Relaxed structures from a DFT study of the Σ59 (553)[1-10] symmetric tilt grain boundary in rock-salt TaC

They can include metastable forms and reference structures, such as a clean host or a free molecule. Learned potentials proposed many of the starting structures, and made any amorphous part.

One form of the boundary (42 C and 42 Ta atoms), relaxed in r2SCAN:
84
Lattice="3.155 0 0 1.5775 12.1171 0 0 0 24.9684" pbc="T T T"
C 3.155 4.733 0.146
Ta 1.578 0 0.437
C 1.578 7.384 0.729
Ta 3.155 2.697 1.03
C 3.155 10.057 1.281
Ta 1.578 5.346 1.626
C 3.155 0.618 1.876
Ta 3.155 8.017 2.179
C 1.578 3.293 2.482
Ta 1.578 10.628 2.76
C 3.155 5.948 3.063
Ta 1.578 1.265 3.308
C 1.578 8.633 3.654
Ta 3.155 3.832 3.98
C 3.155 11.277 4.151
Ta 1.578 6.608 4.439
C 3.155 1.881 4.947
Ta 3.155 9.278 5.146
C 1.578 4.461 5.334
Ta 1.578 11.947 5.365
C 3.155 7.202 5.952
Ta 1.578 2.569 6.679
Ta 3.155 5.144 6.679
C 1.578 9.981 6.679
C 3.155 7.202 7.407
C 1.578 4.461 8.025
Ta 1.578 11.947 7.994
Ta 3.155 9.278 8.213
C 3.155 1.881 8.411
Ta 1.578 6.608 8.92
C 3.155 11.277 9.207
Ta 3.155 3.832 9.378
C 1.578 8.633 9.704
Ta 1.578 1.265 10.05
C 3.155 5.948 10.295
Ta 1.578 10.628 10.599
C 1.578 3.293 10.877
Ta 3.155 8.017 11.179
C 3.155 0.618 11.483
Ta 1.578 5.346 11.732
C 3.155 10.057 12.077
Ta 3.155 2.697 12.329
C 1.578 7.384 12.63
Ta 1.578 0 12.921
C 3.155 4.733 13.213
Ta 1.578 9.42 13.514
C 1.578 2.06 13.766
Ta 3.155 6.771 14.111
C 1.578 11.499 14.36
Ta 1.578 4.1 14.663
C 3.155 8.824 14.966
Ta 3.155 1.489 15.244
C 1.578 6.169 15.547
Ta 3.155 10.852 15.792
C 3.155 3.484 16.138
Ta 1.578 8.285 16.464
C 1.578 0.84 16.635
Ta 3.155 5.509 16.923
C 1.578 10.236 17.431
Ta 1.578 2.839 17.63
Ta 3.155 0.17 17.849
C 3.155 7.656 17.818
C 1.578 4.915 18.436
C 3.155 2.136 19.163
Ta 1.578 6.973 19.163
Ta 3.155 9.548 19.163
C 1.578 4.915 19.891
Ta 3.155 0.17 20.478
C 3.155 7.656 20.509
Ta 1.578 2.839 20.697
C 1.578 10.236 20.895
Ta 3.155 5.509 21.404
C 1.578 0.84 21.692
Ta 1.578 8.285 21.862
C 3.155 3.484 22.189
Ta 3.155 10.852 22.535
C 1.578 6.169 22.779
Ta 3.155 1.489 23.083
C 3.155 8.824 23.361
Ta 1.578 4.1 23.663
C 1.578 11.499 23.967
Ta 3.155 6.771 24.216
C 1.578 2.06 24.561
Ta 1.578 9.42 24.813

One form of the boundary (42 C and 42 Ta atoms), relaxed in r2SCAN:
84
Lattice="3.155 0 0 1.5775 12.1171 0 0 0 25.1365" pbc="T T T"
Ta 3.155 11.983 0.123
C 1.578 7.28 0.516
Ta 3.155 2.616 0.74
C 3.155 9.97 1.039
Ta 1.578 5.242 1.44
C 3.155 0.485 1.486
Ta 3.155 7.972 1.927
C 1.578 3.207 2.252
Ta 1.578 10.575 2.507
Ta 1.578 1.102 2.789
C 3.155 5.828 2.884
C 1.578 8.616 3.459
C 3.155 11.255 3.94
Ta 3.155 3.44 3.972
Ta 1.578 6.596 4.198
C 1.578 1.863 4.803
Ta 3.155 9.343 5
Ta 3.155 0.254 5.063
C 1.578 4.451 5.151
C 3.155 7.195 5.712
C 1.578 10.059 6.444
Ta 3.155 5.159 6.467
Ta 1.578 2.572 6.831
C 3.155 7.288 7.167
Ta 1.578 11.992 7.72
C 1.578 4.59 7.893
Ta 3.155 9.384 8.026
C 3.155 1.975 8.337
Ta 1.578 6.717 8.714
C 3.155 11.389 8.986
Ta 3.155 3.985 9.252
C 1.578 8.717 9.522
Ta 1.578 1.355 9.786
C 3.155 6.052 10.135
Ta 1.578 10.737 10.376
C 1.578 3.394 10.73
Ta 3.155 8.114 11
C 3.155 0.745 11.258
Ta 1.578 5.478 11.632
C 3.155 10.161 11.852
Ta 3.155 2.811 12.198
C 1.578 7.483 12.478
Ta 1.578 0.134 12.691
C 3.155 4.837 13.084
Ta 1.578 9.501 13.309
C 1.578 2.147 13.607
Ta 3.155 6.875 14.008
C 1.578 11.632 14.054
Ta 1.578 4.145 14.495
C 3.155 8.91 14.821
Ta 3.155 1.542 15.076
Ta 3.155 11.015 15.357
C 1.578 6.289 15.452
C 3.155 3.501 16.027
C 1.578 0.862 16.509
Ta 1.578 8.677 16.54
Ta 3.155 5.521 16.766
C 3.155 10.254 17.371
Ta 1.578 2.774 17.568
Ta 1.578 11.863 17.631
C 3.155 7.666 17.72
C 1.578 4.922 18.28
C 3.155 2.058 19.012
Ta 1.578 6.958 19.035
Ta 3.155 9.545 19.399
C 1.578 4.829 19.736
Ta 3.155 0.125 20.289
C 3.155 7.527 20.461
Ta 1.578 2.733 20.594
C 1.578 10.142 20.905
Ta 3.155 5.4 21.282
C 1.578 0.728 21.554
Ta 1.578 8.133 21.821
C 3.155 3.4 22.09
Ta 3.155 10.762 22.354
C 1.578 6.065 22.703
Ta 3.155 1.38 22.944
C 3.155 8.723 23.298
Ta 1.578 4.004 23.568
C 1.578 11.372 23.826
Ta 3.155 6.639 24.2
C 1.578 1.956 24.42
Ta 1.578 9.307 24.767
C 3.155 4.634 25.046

One form of the boundary (44 C and 44 Ta atoms), relaxed in r2SCAN:
88
Lattice="3.155 0 0 1.5775 12.1171 0 0 0 26.457" pbc="T T T"
C 1.578 8.163 0.081
Ta 3.155 3.448 0.445
C 3.155 10.834 0.639
Ta 1.578 6.063 1.009
C 3.155 1.38 1.268
Ta 3.155 8.818 1.466
C 1.578 4.063 1.928
Ta 1.578 11.436 2.132
C 3.155 6.684 2.371
Ta 1.578 2.013 2.696
C 1.578 9.442 3.006
Ta 3.155 4.653 3.414
C 3.155 12.034 3.501
Ta 1.578 7.42 3.657
C 3.155 2.567 4.243
Ta 3.155 10.022 4.581
Ta 3.155 0.435 4.944
C 1.578 5.326 5.025
C 3.155 7.942 5.049
C 3.155 2.459 5.698
C 3.155 11.686 6.249
Ta 1.578 7.306 6.371
Ta 3.155 4.539 6.534
Ta 1.578 1.777 7.178
C 3.155 6.462 7.608
Ta 1.578 11.186 7.688
C 1.578 3.811 8.013
C 3.155 1.067 8.577
Ta 3.155 8.466 8.623
Ta 1.578 5.793 8.958
C 3.155 10.531 9.193
Ta 3.155 3.144 9.503
C 1.578 7.849 9.926
Ta 1.578 0.43 10.033
C 3.155 5.163 10.433
Ta 1.578 9.96 10.724
C 1.578 2.519 10.939
Ta 3.155 7.241 11.321
C 1.578 11.976 11.548
Ta 1.578 4.571 11.902
C 3.155 9.299 12.191
Ta 3.155 1.888 12.378
C 1.578 6.63 12.756
Ta 3.155 11.361 13.052
C 3.155 3.954 13.309
Ta 1.578 8.669 13.674
C 1.578 1.283 13.868
Ta 3.155 6.054 14.237
C 1.578 10.737 14.497
Ta 1.578 3.299 14.694
C 3.155 8.054 15.156
Ta 3.155 0.681 15.361
C 1.578 5.433 15.6
Ta 3.155 10.104 15.924
C 3.155 2.675 16.235
Ta 1.578 7.464 16.643
C 1.578 0.083 16.73
Ta 3.155 4.697 16.885
C 1.578 9.55 17.472
Ta 1.578 2.095 17.809
Ta 1.578 11.682 18.172
C 1.578 4.175 18.278
C 3.155 6.791 18.254
C 1.578 9.659 18.927
C 1.578 0.431 19.477
Ta 3.155 4.811 19.599
Ta 1.578 7.578 19.762
Ta 3.155 10.34 20.407
C 1.578 5.655 20.837
Ta 3.155 0.931 20.916
C 3.155 8.306 21.241
C 1.578 11.05 21.805
Ta 1.578 3.651 21.851
Ta 3.155 6.324 22.187
C 1.578 1.586 22.422
Ta 1.578 8.973 22.732
C 3.155 4.268 23.155
Ta 3.155 11.687 23.262
C 1.578 6.954 23.661
Ta 3.155 2.157 23.953
C 3.155 9.598 24.167
Ta 1.578 4.876 24.549
C 3.155 0.141 24.777
Ta 3.155 7.546 25.13
C 1.578 2.818 25.419
Ta 1.578 10.229 25.607
C 3.155 5.487 25.984
Ta 1.578 0.756 26.28

One form of the boundary (42 C and 42 Ta atoms), relaxed in r2SCAN:
84
Lattice="3.155 0 0 1.5775 12.1171 0 0 0 25.135" pbc="T T T"
C 2.366 3.943 0.087
Ta 2.366 11.36 0.456
C 3.944 6.627 0.643
Ta 2.366 1.897 1.024
C 2.366 9.308 1.274
Ta 0.789 4.535 1.561
C 3.944 11.971 1.905
Ta 2.366 7.283 2.115
C 0.789 2.529 2.482
Ta 3.944 9.905 2.764
C 2.366 5.164 2.932
Ta 0.789 0.507 3.316
C 3.944 7.877 3.6
Ta 2.366 3.18 3.959
Ta 0.789 5.79 4.173
C 2.366 10.486 4.229
C 2.366 1.105 4.813
Ta 2.366 8.338 5.083
C 0.789 3.937 5.52
Ta 3.944 11.086 5.589
C 2.366 1.087 6.255
C 3.944 9.189 6.45
Ta 0.789 5.924 6.839
Ta 2.366 3.231 7.054
C 3.944 8.005 7.216
Ta 0.789 0.577 7.776
C 2.366 5.244 8.056
Ta 3.944 10.039 8.451
C 0.789 2.602 8.557
Ta 2.366 7.338 8.971
C 3.944 12.061 9.198
Ta 0.789 4.615 9.465
C 2.366 9.423 9.755
Ta 2.366 1.953 10.023
C 3.944 6.718 10.356
Ta 2.366 11.464 10.641
C 2.366 4.023 10.943
Ta 3.944 8.798 11.195
C 0.789 1.377 11.527
Ta 2.366 6.121 11.771
C 3.944 10.828 12.127
Ta 0.789 3.408 12.373
C 2.366 8.174 12.655
Ta 2.366 0.757 13.023
C 0.789 5.49 13.21
Ta 2.366 10.22 13.591
C 2.366 2.809 13.841
Ta 3.944 7.582 14.128
C 0.789 0.146 14.473
Ta 2.366 4.834 14.683
C 3.944 9.589 15.049
Ta 0.789 2.213 15.331
C 2.366 6.953 15.499
Ta 3.944 11.61 15.883
C 0.789 4.24 16.168
Ta 2.366 8.937 16.526
Ta 3.944 6.327 16.74
C 2.366 1.631 16.797
C 2.366 11.012 17.38
Ta 2.366 3.78 17.651
C 3.944 8.18 18.088
Ta 0.789 1.031 18.156
C 2.366 11.03 18.822
C 0.789 2.928 19.017
Ta 3.944 6.194 19.406
Ta 2.366 8.886 19.622
C 0.789 4.112 19.783
Ta 3.944 11.54 20.344
C 2.366 6.873 20.624
Ta 0.789 2.078 21.018
C 3.944 9.515 21.124
Ta 2.366 4.78 21.539
C 0.789 0.056 21.765
Ta 3.944 7.502 22.033
C 2.366 2.694 22.323
Ta 2.366 10.164 22.59
C 0.789 5.399 22.924
Ta 2.366 0.653 23.209
C 2.366 8.094 23.511
Ta 0.789 3.319 23.763
C 3.944 10.74 24.095
Ta 2.366 5.996 24.338
C 0.789 1.289 24.694
Ta 3.944 8.709 24.94

One form of the boundary (82 C and 82 Ta atoms), relaxed in r2SCAN:
164
Lattice="6.31 0 0 -1.5775 12.1171 0 0 0 24.6774" pbc="T T T"
Ta 0.003 9.485 0.059
C 1.571 4.747 0.308
C 4.73 4.742 0.297
Ta 3.146 0.039 0.592
Ta 6.302 0.009 0.588
C -0.007 7.42 0.876
C 3.152 7.425 0.875
Ta 1.575 2.702 1.217
Ta 4.728 2.67 1.189
C 1.568 10.083 1.439
C 4.738 10.087 1.434
Ta -0.01 5.37 1.745
Ta 3.169 5.374 1.768
C 1.573 0.642 2.073
C 4.727 0.64 2.068
Ta 1.57 8.027 2.345
Ta 4.727 8.074 2.346
C -0.006 3.288 2.634
C 3.154 3.283 2.633
Ta 3.145 10.629 2.799
Ta -0.013 10.714 2.991
C 1.574 5.975 3.172
C 4.728 5.978 3.195
Ta 0.075 1.258 3.594
Ta 3.075 1.263 3.615
C 0.015 8.661 3.812
C 3.132 8.664 3.814
Ta 4.729 3.839 4.097
Ta 1.578 3.962 4.085
C 1.562 11.292 4.33
C 4.732 11.296 4.316
Ta -0.052 6.598 4.521
Ta 3.19 6.617 4.529
C 1.576 1.89 5.106
C 4.731 1.88 5.099
Ta 4.765 9.336 5.269
Ta 1.537 9.42 5.283
C 0.004 4.505 5.423
C 3.152 4.508 5.421
Ta 3.171 11.9 5.473
C 4.737 7.211 6.034
Ta -0.002 2.539 6.696
Ta 3.164 2.538 6.711
Ta 4.734 5.164 6.747
Ta 1.582 5.209 6.776
C -0.015 9.822 6.791
C 3.166 9.982 6.755
C 1.589 7.197 7.369
C 4.732 7.198 7.486
Ta 0.029 11.85 7.761
C 0.002 4.457 8.067
C 3.16 4.461 8.068
Ta 3.157 11.923 8.065
Ta 1.584 9.135 8.25
C 1.583 1.822 8.346
Ta 4.736 9.254 8.264
C 4.737 1.862 8.455
Ta 0.027 6.585 8.942
Ta 3.143 6.602 8.94
C 1.503 11.272 9.153
C 4.818 11.278 9.152
Ta 1.581 3.782 9.354
Ta 4.738 3.81 9.419
C 0.01 8.618 9.743
C 3.156 8.617 9.758
Ta 0.036 1.224 10.019
Ta 3.132 1.248 10.045
C 1.578 5.915 10.339
C 4.739 5.939 10.327
Ta 3.158 10.644 10.625
Ta 0.003 10.663 10.578
C -0.001 3.268 10.887
C 3.167 3.269 10.887
Ta 1.586 8.018 11.229
Ta 4.742 8.009 11.174
C 1.582 0.587 11.49
C 4.738 0.607 11.479
Ta 3.154 5.316 11.735
Ta 0.006 5.325 11.754
C 1.582 10.051 12.076
C 4.735 10.051 12.086
Ta 1.584 2.661 12.294
Ta 4.73 2.632 12.398
C 0.002 7.375 12.636
C 3.161 7.37 12.647
Ta -1.569 12.108 12.927
Ta 1.587 12.078 12.931
C 1.581 4.692 13.213
C 4.739 4.697 13.215
Ta 0.004 9.447 13.528
Ta 3.158 9.415 13.555
C -0.005 2.03 13.773
C 3.165 2.034 13.778
Ta 1.563 6.743 14.107
Ta 4.742 6.747 14.084
C 0.006 11.477 14.407
C 3.159 11.475 14.411
Ta 0.006 4.043 14.685
Ta 3.162 4.09 14.684
C 1.579 8.834 14.972
C 4.739 8.829 14.973
Ta 1.587 1.488 15.138
Ta 4.746 1.404 15.33
C 0.005 6.139 15.534
C 3.159 6.142 15.51
Ta 4.658 10.859 15.933
Ta 1.658 10.854 15.954
C 1.601 3.453 16.153
C 4.718 3.456 16.151
Ta 3.154 8.155 16.424
Ta 0.003 8.278 16.436
C 0 0.821 16.655
C 3.17 0.825 16.669
Ta 1.543 5.5 16.868
Ta 4.785 5.519 16.86
C 0.001 10.237 17.438
C 3.157 10.227 17.445
Ta 3.196 2.697 17.622
Ta -0.032 2.781 17.608
Ta 1.562 0.218 17.811
C 1.581 7.61 17.759
C 4.729 7.612 17.761
C -0.004 4.906 18.372
Ta 1.569 9.579 19.05
Ta 4.735 9.578 19.035
C 1.567 2.135 19.094
C 4.748 2.295 19.13
Ta 3.151 6.909 19.114
Ta -0.001 6.953 19.085
C 3.144 4.92 19.707
C 0 4.919 19.825
Ta 4.704 0.267 20.1
Ta 1.575 0.194 20.404
C 1.572 7.656 20.407
C 4.731 7.66 20.405
Ta -0.003 2.863 20.603
Ta 3.148 2.982 20.589
C 3.149 10.295 20.685
C -0.005 10.255 20.794
Ta 1.59 5.515 21.279
Ta 4.706 5.532 21.28
C -0.086 0.839 21.49
C 3.23 0.845 21.492
Ta 3.152 8.335 21.693
Ta -0.006 8.307 21.757
C 1.576 3.5 22.097
C 4.723 3.499 22.082
Ta 1.6 10.869 22.384
Ta 4.696 10.893 22.358
C -0.006 6.178 22.666
C 3.154 6.202 22.678
Ta 4.73 1.454 22.917
Ta 1.574 1.473 22.964
C 1.565 8.848 23.226
C 4.733 8.849 23.226
Ta -0.009 4.108 23.513
Ta 3.146 4.099 23.568
C -0.005 11.51 23.817
C 3.151 11.53 23.828
Ta 1.578 6.801 24.074
Ta 4.726 6.792 24.093
C -0.002 2.066 24.424
C 3.15 2.066 24.415
Ta 3.149 9.456 24.633

The cleaved cell (42 C and 42 Ta atoms, net moment 0.9 μB), relaxed in r2SCAN:
84
Lattice="3.155 0 0 1.5775 12.1171 0 0 0 37.9684" pbc="T T F"
C 1.579 10.058 6.682
Ta 1.579 2.572 7.081
C 3.157 7.233 7.24
Ta 1.579 11.841 7.526
C 1.579 4.426 7.795
Ta 3.157 9.221 7.751
C 3.157 1.899 8.286
Ta 1.579 6.581 8.349
C 3.157 11.325 8.88
Ta 3.157 3.958 9.22
C 1.579 8.61 9.424
Ta 1.579 1.294 9.764
C 3.157 5.961 10.026
Ta 1.579 10.647 10.299
C 1.579 3.297 10.665
Ta 3.157 7.958 10.862
C 3.157 0.603 11.21
Ta 1.579 5.333 11.512
C 3.157 10.045 11.751
Ta 3.157 2.67 12.087
C 1.579 7.386 12.331
Ta 3.157 12.088 12.67
C 3.157 4.727 12.961
Ta 1.579 9.427 13.197
C 1.579 2.044 13.512
Ta 3.157 6.794 13.821
C 1.579 11.487 14.089
Ta 1.579 4.107 14.397
C 3.157 8.823 14.678
Ta 3.157 1.488 14.975
C 1.579 6.171 15.272
Ta 3.157 10.834 15.511
C 3.157 3.477 15.871
Ta 1.579 8.264 16.181
C 1.579 0.831 16.371
Ta 3.157 5.501 16.654
C 1.579 10.228 17.151
Ta 1.579 2.835 17.362
C 3.157 7.649 17.537
Ta 3.157 0.159 17.58
C 1.579 4.911 18.172
C 3.157 2.133 18.894
Ta 1.579 6.968 18.885
Ta 3.157 9.534 18.871
C 1.579 4.912 19.63
Ta 3.157 0.155 20.21
C 3.157 7.647 20.233
Ta 1.579 2.826 20.408
C 1.579 10.224 20.612
Ta 3.157 5.494 21.139
C 1.579 0.839 21.418
Ta 1.579 8.284 21.603
C 3.157 3.479 21.915
Ta 3.157 10.842 22.269
C 1.579 6.163 22.509
Ta 3.157 1.494 22.814
C 3.157 8.813 23.093
Ta 1.579 4.1 23.422
C 1.579 11.491 23.688
Ta 3.157 6.763 23.933
C 1.579 2.053 24.29
Ta 1.579 9.423 24.516
C 3.157 4.727 24.861
Ta 3.157 12.105 25.103
C 1.579 7.381 25.423
Ta 3.157 2.671 25.734
C 3.157 10.061 25.987
Ta 1.579 5.306 26.321
C 3.157 0.606 26.557
Ta 3.157 8.015 26.884
C 1.579 3.284 27.207
Ta 1.579 10.704 27.483
C 3.157 5.922 27.734
Ta 1.579 1.259 28.022
C 1.579 8.667 28.33
Ta 3.157 3.857 28.745
C 3.157 11.328 28.935
Ta 1.579 6.637 29.113
C 3.157 1.76 29.447
Ta 3.157 9.168 29.678
C 1.579 4.58 30.178
Ta 1.579 11.989 30.155
C 3.157 7.26 30.599
Ta 3.157 5.402 31.286

The cleaved cell (42 C and 42 Ta atoms), relaxed in r2SCAN:
84
Lattice="3.155 0 0 1.5775 12.1171 0 0 0 37.9684" pbc="T T F"
C 1.579 4.144 6.19
Ta 3.157 5.171 7.056
Ta 1.579 2.556 7.577
C 3.157 7.201 7.842
Ta 1.579 11.937 8.207
C 1.579 4.528 8.515
Ta 3.157 9.104 8.719
C 3.157 1.859 8.902
Ta 1.579 6.566 9.259
C 3.157 11.313 9.471
Ta 3.157 3.889 9.837
C 1.579 8.642 10.099
Ta 1.579 1.256 10.38
C 3.157 5.947 10.753
Ta 1.579 10.714 10.928
C 1.579 3.293 11.325
Ta 3.157 8.031 11.556
C 3.157 0.629 11.868
Ta 1.579 5.358 12.224
C 3.157 10.078 12.437
Ta 3.157 2.695 12.78
C 1.579 7.412 13.027
Ta 3.157 12.107 13.34
C 3.157 4.731 13.634
Ta 1.579 9.431 13.921
C 1.579 2.049 14.184
Ta 3.157 6.771 14.525
C 1.579 11.504 14.749
Ta 1.579 4.114 15.052
C 3.157 8.833 15.365
Ta 3.157 1.494 15.643
C 1.579 6.183 15.963
Ta 3.157 10.872 16.182
C 3.157 3.487 16.559
Ta 1.579 8.315 16.867
C 1.579 0.857 17.051
Ta 3.157 5.512 17.328
C 1.579 10.241 17.837
Ta 1.579 2.827 18.066
Ta 3.157 0.165 18.25
C 3.157 7.66 18.223
C 1.579 4.93 18.828
C 3.157 2.138 19.577
Ta 1.579 6.977 19.579
Ta 3.157 9.543 19.584
C 1.579 4.906 20.284
Ta 3.157 0.168 20.882
C 3.157 7.657 20.919
Ta 1.579 2.853 21.131
C 1.579 10.233 21.3
Ta 3.157 5.507 21.807
C 1.579 0.827 22.102
Ta 1.579 8.268 22.285
C 3.157 3.482 22.604
Ta 3.157 10.834 22.951
C 1.579 6.166 23.196
Ta 3.157 1.481 23.479
C 3.157 8.821 23.779
Ta 1.579 4.096 24.063
C 1.579 11.49 24.369
Ta 3.157 6.79 24.637
C 1.579 2.059 24.969
Ta 1.579 9.423 25.242
C 3.157 4.726 25.523
Ta 3.157 12.104 25.79
C 1.579 7.377 26.115
Ta 3.157 2.672 26.435
C 3.157 10.044 26.689
Ta 1.579 5.351 27.013
C 3.157 0.59 27.242
Ta 3.157 7.954 27.568
C 1.579 3.325 27.866
Ta 1.579 10.655 28.145
C 3.157 5.944 28.465
Ta 1.579 1.312 28.74
C 1.579 8.611 29.031
Ta 3.157 3.826 29.21
C 3.157 11.317 29.567
Ta 1.579 6.699 30.001
C 3.157 1.882 30.106
Ta 3.157 9.276 30.743
Ta 1.579 11.915 30.815
C 3.157 7.246 31.177
C 1.579 10.135 31.778
